Relaxed structures: Pm-3m BaSnO3(110) on I-42d CuGaTe2(110)

2 cells of BaSnO3(110) on 1 of CuGaTe2(110), with [1-1-1] along [1-11]; the film is strained by +2.9% and +2.6% in the plane and −1.5% along its normal. The learned potential PET-MAD placed the film on the substrate, for up to three pairs of terminations. DFT then relaxed up to 6 Å on each side of the interface, with the rest of the substrate held and the rest of the film rigid, and the same atoms of each slab alone.

The interface (14 Ba, 11 Cu, 11 Ga, 42 O, 14 Sn and 22 Te atoms), relaxed in r2SCAN+rVV10:
114
Lattice="7.338 0 0 -2.427 6.925 0 0 0 56" pbc="T T F"
Te 2.336 6.11 6.526
Te -0.088 2.702 6.809
Ga 6.858 0.208 7.471
Cu 2.103 3.822 7.5
Cu 1.431 6.836 8.821
Te 3.663 2.519 8.972
Ga 6.097 3.525 9.007
Te -1.1 6.148 9.065
Cu 0 0.014 11.115
Ga 2.457 3.441 11.119
Te 2.49 6.083 11.055
Te -0.034 2.576 11.17
Ga 3.669 0 13.243
Cu -1.214 3.462 13.243
Te -1.235 6.019 13.194
Te 3.704 2.637 13.292
Te 0.035 2.637 15.317
Ga 0 0 15.366
Cu 2.455 3.462 15.366
Te 2.434 6.019 15.414
Te 3.648 2.557 17.439
Cu 3.669 0 17.488
Ga -1.214 3.462 17.488
Te -1.178 6.099 17.537
Cu 0 0 19.61
Ga 2.455 3.462 19.61
Te 2.491 6.099 19.561
Te -0.021 2.557 19.659
Ga 3.669 0 21.733
Cu -1.214 3.462 21.733
Te -1.235 6.019 21.684
Te 3.704 2.637 21.782
Te 0.048 2.629 23.787
Cu 2.471 3.455 23.866
Te 2.438 6.015 23.9
Ga -2.414 6.912 23.873
Te 3.683 2.535 25.922
Ga -1.184 3.462 25.946
Te -1.177 6.097 26.049
Cu 1.257 6.897 25.979
Ga 2.524 3.545 28.04
Te 0.018 2.574 28.082
Te 2.423 6.14 28.105
Cu 4.906 6.871 28.146
O 3.203 2.937 29.683
O -1.558 6.302 29.856
Ba 3.138 0.349 30.981
Ba 5.645 3.823 30.979
Sn 7.004 0.215 31.172
Sn 2.11 3.717 31.194
O 0.819 2.043 31.259
O 3.304 5.436 31.325
O 5.614 1.215 32.273
O 0.707 4.704 32.294
O 3.276 2.844 32.584
O -1.622 6.382 32.67
O 3.351 0.231 33.946
Sn 4.549 1.971 33.937
O 5.789 3.688 33.929
Sn -0.337 5.444 33.95
Ba 0.876 1.968 34
Ba 3.345 5.44 34.014
O 5.774 1.106 35.384
O 3.333 2.837 35.384
O 0.891 4.569 35.384
O -1.55 6.3 35.384
Ba 3.325 0.24 36.82
Sn 6.994 0.24 36.82
O 0.884 1.972 36.82
Sn 2.112 3.703 36.82
Ba 5.781 3.703 36.82
O 3.34 5.434 36.82
O 5.774 1.106 38.256
O 3.333 2.837 38.256
O 0.891 4.569 38.256
O -1.55 6.3 38.256
O 3.325 0.24 39.692
Ba 0.884 1.972 39.692
Sn 4.553 1.972 39.692
O 5.781 3.703 39.692
Sn -0.329 5.434 39.692
Ba 3.34 5.434 39.692
O 5.774 1.106 41.127
O 3.333 2.837 41.127
O 0.891 4.569 41.127
O -1.55 6.3 41.127
Ba 3.325 0.24 42.563
Sn 6.994 0.24 42.563
O 0.884 1.972 42.563
Sn 2.112 3.703 42.563
Ba 5.781 3.703 42.563
O 3.34 5.434 42.563
O 5.774 1.106 43.999
O 3.333 2.837 43.999
O 0.891 4.569 43.999
O -1.55 6.3 43.999
Ba 0.86 1.988 45.391
Sn 4.544 1.979 45.449
Sn -0.339 5.441 45.449
Ba 3.316 5.45 45.391
O 3.341 0.229 45.457
O 5.797 3.692 45.457
O 3.204 2.927 46.664
O -1.678 6.389 46.664
O 5.604 1.224 47.114
O 0.721 4.686 47.114
Sn 7.029 0.218 48.209
O 0.683 2.113 48.234
Sn 2.147 3.681 48.209
O 3.138 5.576 48.234
Ba 3.152 0.363 48.464
Ba 5.607 3.826 48.464
O 3.361 2.812 49.46
O -1.521 6.275 49.46

The strained slab of Pm-3m BaSnO3(110) alone (14 Ba, 42 O and 14 Sn atoms), relaxed in r2SCAN+rVV10:
70
Lattice="7.338 0 0 -2.427 6.925 0 0 0 33.6" pbc="T T F"
O 3.391 2.793 7.031
O -1.492 6.255 7.031
Ba 3.188 0.335 8.022
Ba 5.645 3.796 8.02
Sn 7.064 0.188 8.282
O 0.735 2.074 8.27
Sn 2.182 3.65 8.282
O 3.19 5.537 8.271
O 5.652 1.19 9.397
O 0.768 4.652 9.397
O 3.243 2.896 9.827
O -1.638 6.36 9.827
O 3.369 0.207 11.043
Sn 4.578 1.951 11.041
O 5.824 3.67 11.043
Sn -0.305 5.414 11.041
Ba 0.894 1.961 11.093
Ba 3.35 5.424 11.093
O 5.804 1.082 12.493
O 3.362 2.813 12.493
O 0.921 4.545 12.493
O -1.52 6.276 12.493
Ba 3.355 0.216 13.929
Sn 7.024 0.216 13.929
O 0.914 1.948 13.929
Sn 2.142 3.679 13.929
Ba 5.811 3.679 13.929
O 3.37 5.41 13.929
O 5.804 1.082 15.365
O 3.362 2.813 15.365
O 0.921 4.545 15.365
O -1.52 6.276 15.365
O 3.355 0.216 16.801
Ba 0.914 1.948 16.801
Sn 4.583 1.948 16.801
O 5.811 3.679 16.801
Sn -0.299 5.41 16.801
Ba 3.37 5.41 16.801
O 5.804 1.082 18.237
O 3.362 2.813 18.237
O 0.921 4.545 18.237
O -1.52 6.276 18.237
Ba 3.355 0.216 19.672
Sn 7.024 0.216 19.672
O 0.914 1.948 19.672
Sn 2.142 3.679 19.672
Ba 5.811 3.679 19.672
O 3.37 5.41 19.672
O 5.804 1.082 21.108
O 3.362 2.813 21.108
O 0.921 4.545 21.108
O -1.52 6.276 21.108
Ba 0.89 1.964 22.5
Ba 3.346 5.426 22.5
O 3.371 0.205 22.566
Sn 4.574 1.955 22.558
O 5.827 3.668 22.566
Sn -0.309 5.417 22.558
O 3.234 2.903 23.773
O -1.648 6.365 23.773
O 5.634 1.2 24.223
O 0.751 4.662 24.223
Sn 7.059 0.194 25.318
O 0.713 2.089 25.343
Sn 2.176 3.657 25.318
O 3.168 5.552 25.343
Ba 3.182 0.339 25.573
Ba 5.637 3.802 25.573
O 3.391 2.788 26.569
O -1.491 6.251 26.569
